Relaxed surfaces of Al5Li3Te8 (P1)

Miller indices refer to the conventional cell with roughly a = 6.4 Å, b = 6.4 Å, c = 11.9 Å, alpha = 90.0°, beta = 90.0°, gamma = 90.0°. A slab's termination, or an adsorbate's site, needn't be the most stable one. Unless it was free, the lattice is the bulk crystal's, which may come from another functional.

A (001) slab (10 Al, 6 Li and 16 Te atoms), relaxed in r2SCAN+rVV10 with the first 12 atoms held:
32
Lattice="8.7947 0 0 -0.0063 8.9688 0 0 0 26.2551" pbc="T T F"
Te 3.527 2.691 11.382
Te 7.922 7.175 11.382
Te 7.98 2.638 11.466
Te 3.58 7.122 11.466
Al 1.438 2.521 12.915
Al 5.832 7.005 12.915
Li 5.675 2.465 12.993
Li 1.275 6.95 12.993
Te 5.828 0.171 14.43
Te 1.362 0.352 14.381
Te 1.427 4.655 14.43
Te 5.756 4.836 14.381
Te 1.145 4.562 8.305
Al 2.215 6.824 8.327
Te 5.755 4.553 8.433
Te 1.307 0.326 8.512
Te 5.617 0.303 8.49
Al 4.656 6.785 8.877
Al 7.88 4.879 9.809
Al 7.844 0.454 9.962
Al 3.489 0.482 10.181
Al 3.621 4.843 15.948
Al 8.016 0.207 16.011
Li 7.926 4.835 15.995
Li 3.574 0.217 16.069
Te 3.566 2.669 17.387
Te 8.016 2.42 17.461
Te 3.358 6.862 17.475
Te 8.161 7.092 17.509
Li 1.343 5.074 18.021
Al 5.866 3.744 18.251
Li 5.791 6.513 18.508

A (001) slab (5 Al, 3 Li and 8 Te atoms), relaxed in r2SCAN+rVV10 with the first 6 atoms held:
16
Lattice="6.2829 0 0 -0.1231 6.2773 0 0 0 24.9592" pbc="T T F"
Te 1.353 1.441 11.41
Te 4.61 4.502 11.459
Al 6.04 6.148 12.924
Li 2.881 3.06 13.004
Te 4.472 1.279 14.311
Te 1.318 4.744 14.512
Te 4.723 1.378 8.291
Te 1.31 4.491 8.317
Al 2.174 2.022 8.386
Al 6.051 3.007 9.855
Li 3.011 5.984 9.894
Li 5.881 3.285 15.904
Al 2.695 6.258 16.082
Al 5.33 0.784 17.104
Te 1.448 1.697 17.476
Te 4.216 4.709 17.58
